Relaxed point defects in Cs6RbSiAs7S15 (P-1)

Each is one defect in a periodic cell, named by the atoms that it adds and removes. Nearby atoms may have rearranged, and its site needn't be the most stable one. Unless it was free, the lattice is the bulk crystal's, which may come from another functional.

One As vacancy (As27Cs24Rb4S60Si4, net moment 1 μB), relaxed in r2SCAN+rVV10:
119
Lattice="-4.9211 -2.0723 9.6383 -3.9219 4.5406 -19.0962 1.1286 -26.4123 -8.6526" pbc="T T T"
Cs -3.576 -21.204 -23.149
S -4.22 -17.793 -22.034
S -3.061 -7.87 -20.701
As -4.682 -9.564 -20.371
As -3.884 -2.875 -20.37
S -1.636 -22.169 -20.072
S -5.243 -20.901 -19.88
S -3.413 -11.355 -19.674
As -6.428 -22.659 -19.347
Cs -4.278 -15.659 -19.276
S -4.103 -3.673 -18.393
S -6.297 -18.946 -17.831
Cs -4.569 -6.993 -17.497
As -3.7 -11.018 -17.392
S -6.806 -22.381 -17.079
As -7.24 -17.241 -16.89
Cs -3.435 -20.94 -16.848
S -4.844 -12.773 -16.846
Cs -4.161 -0.747 -16.475
As -5.505 -24.168 -16.381
S -5.764 -15.938 -15.625
Rb -2.71 -14.628 -15.06
S -6.293 -9.334 -15.004
S -5.194 -4.539 -14.913
S -5.005 -23.405 -14.425
S -5.589 -19.064 -14.088
Cs -2.944 -9.188 -14.097
As -3.268 -18.616 -13.813
Si -3.386 -4.779 -13.771
As -6.565 -3.006 -13.811
Si -5.88 -16.973 -13.689
Cs -1.606 -23.498 -13.598
Cs -6.6 -12.581 -13.618
S -4.796 -1.573 -13.172
S -4.988 2.042 -13.028
S -3.959 -16.6 -12.789
Rb -6.788 -6.952 -12.829
As -2.807 -2.52 -12.848
S -3.257 -12.401 -12.735
S -7.45 -16.228 -12.612
S -2.615 -19.99 -12.31
S -3.8 -5.961 -12.007
Cs -5.76 -20.966 -11.229
S -1.087 -10.097 -11.121
As -4.397 2.603 -11.039
S -4.789 -8.983 -10.91
S 0.426 -24.435 -10.774
As -1.959 -5.123 -10.818
As -2.707 -11.773 -10.749
S -2.815 -3.028 -10.596
S -3.126 0.767 -10.459
S -3.327 -23.336 -10.432
Cs -6.59 -0.49 -10.371
As -5.947 -10.721 -10.35
Cs -5.098 -14.724 -10.141
S -1.429 -13.59 -10.131
Cs -2.247 -17.569 -9.833
As -4.514 -24.989 -9.696
S -5.691 -18.034 -9.256
S -2.154 -5.924 -8.841
Cs -5.604 -6.423 -8.348
As -3.392 1.135 -8.169
S -6.214 -10.391 -8.053
Cs -1.061 -23.144 -7.862
Cs -2.596 -9.248 -7.924
As -1.685 -13.275 -7.837
S -4.955 -20.956 -7.536
S -4.629 -0.51 -7.492
S -4.79 -24.591 -7.416
As -4.942 -12.201 -7.409
As -5.7 -18.832 -7.265
S -8.254 0.596 -7.296
S -2.817 -15.014 -7.243
S -6.577 -13.831 -6.984
Cs -2.25 -2.991 -6.936
As -3.514 -26.41 -6.774
S -3.742 -18.03 -6.214
S -5.389 -4.029 -5.79
Rb -0.52 -17.282 -5.646
S -4.35 -11.55 -5.437
S -6.941 -7.769 -5.359
As -4.813 -21.414 -5.289
S -3.237 -6.828 -5.347
S -2.823 -22.369 -5.07
S -3.051 -25.902 -4.748
Cs -0.975 -11.526 -4.579
As -0.994 -20.993 -4.456
Si -4.143 -19.177 -4.429
Cs -6.389 -0.297 -4.349
Si -1.407 -7.073 -4.239
As -4.587 -5.278 -4.235
Cs -4.598 -14.805 -4.072
S -2.8 -3.86 -3.627
S -2.977 -0.301 -3.534
S -2.311 -19.432 -3.32
S -1.234 -14.805 -3.263
As -0.82 -4.822 -3.308
S -5.499 -18.279 -3.184
Rb -4.812 -9.191 -3.24
S -1.783 -8.276 -2.48
Cs -3.726 -22.986 -1.842
As -2.352 0.355 -1.593
S -2.801 -11.277 -1.389
S -0.84 -5.332 -1.057
Cs -4.64 -2.664 -0.898
S -1.063 -1.465 -0.941
As -3.979 -12.996 -0.809
Cs -3.082 -17.13 -0.682
S -3.952 -20.317 0.738
Cs -3.642 -8.684 1.162
As -1.442 -1.145 1.346
S -4.222 -12.681 1.488
S -2.625 -2.853 1.937
As -2.949 -14.504 2.104
S -6.282 -1.702 2.184
S -4.57 -16.142 2.504
S -3.428 -6.302 3.716
S -4.979 -10.054 4.145
Cs -4.416 -2.801 5.114
